Relaxed crystal structures

KLu(SeO4)2 (R-3), relaxed in r2SCAN:
{"group": "R-3", "cell": {"a": 5.219, "c": 23.439}, "sites": [["K", "3a", 0, 0, 0], ["Lu", "3b", 0, 0, 0.5], ["Se", "6c", 0, 0, 0.2471], ["O", "6c", 0, 0, 0.3159], ["O", "18f", 0.0283, 0.3783, 0.8891]]}

KSb(PO4)2 (R-3m), relaxed in r2SCAN:
{"group": "R-3m", "cell": {"a": 5.143, "c": 25.031}, "sites": [["K", "3a", 0, 0, 0], ["Sb", "3b", 0, 0, 0.5], ["P", "6c", 0, 0, 0.2364], ["O", "6c", 0, 0, 0.2954], ["O", "18h", 0.4949, 0.5051, 0.8804]]}

KIn(SO4)2 (R-3), relaxed in r2SCAN:
{"group": "R-3", "cell": {"a": 4.901, "c": 23.631}, "sites": [["K", "3a", 0, 0, 0], ["In", "3b", 0, 0, 0.5], ["S", "6c", 0, 0, 0.2426], ["O", "6c", 0, 0, 0.3038], ["O", "18f", 0.0415, 0.3872, 0.8876]]}

KTa(PO4)2 (P-3), relaxed in r2SCAN:
{"group": "P-3", "cell": {"a": 5.023, "c": 8.238}, "sites": [["K", "1b", 0, 0, 0.5], ["Ta", "1a", 0, 0, 0], ["P", "2d", "2/3", "1/3", 0.2142], ["O", "2d", "2/3", "1/3", 0.3932], ["O", "6g", 0.3517, 0.0924, 0.1399]]}

KLu(SO4)2 (R-3), relaxed in r2SCAN:
{"group": "R-3", "cell": {"a": 5.057, "c": 23.002}, "sites": [["K", "3a", 0, 0, 0], ["Lu", "3b", 0, 0, 0.5], ["S", "6c", 0, 0, 0.2464], ["O", "6c", 0, 0, 0.3092], ["O", "18f", 0.0473, 0.4026, 0.8901]]}

KTa(AsO4)2 (R-3), relaxed in r2SCAN:
{"group": "R-3", "cell": {"a": 5.056, "c": 26.016}, "sites": [["K", "3a", 0, 0, 0], ["Ta", "3b", 0, 0, 0.5], ["As", "6c", 0, 0, 0.2366], ["O", "6c", 0, 0, 0.2992], ["O", "18f", 0.0035, 0.3799, 0.8776]]}

KTaV2O8 (R-3), no spin, relaxed in r2SCAN:
{"group": "R-3", "cell": {"a": 5.271, "c": 22.333}, "sites": [["K", "3a", 0, 0, 0], ["Ta", "3b", 0, 0, 0.5], ["V", "6c", 0, 0, 0.2421], ["O", "6c", 0, 0, 0.3142], ["O", "18f", -0.0057, 0.3834, 0.8845]]}

KNbV2O8 (R-3), no spin, relaxed in r2SCAN:
{"group": "R-3", "cell": {"a": 5.269, "c": 22.312}, "sites": [["K", "3a", 0, 0, 0], ["Nb", "3b", 0, 0, 0.5], ["V", "6c", 0, 0, 0.2421], ["O", "6c", 0, 0, 0.3143], ["O", "18f", -0.0054, 0.3823, 0.8845]]}

KTaV2O8 (P-3m1), no spin, relaxed in r2SCAN:
{"group": "P-3m1", "cell": {"a": 5.596, "c": 7.205}, "sites": [["K", "1a", 0, 0, 0], ["Ta", "1b", 0, 0, 0.5], ["V", "2d", "1/3", "2/3", 0.2589], ["O", "2d", "1/3", "2/3", 0.0358], ["O", "6i", 0.163, 0.837, 0.3372]]}
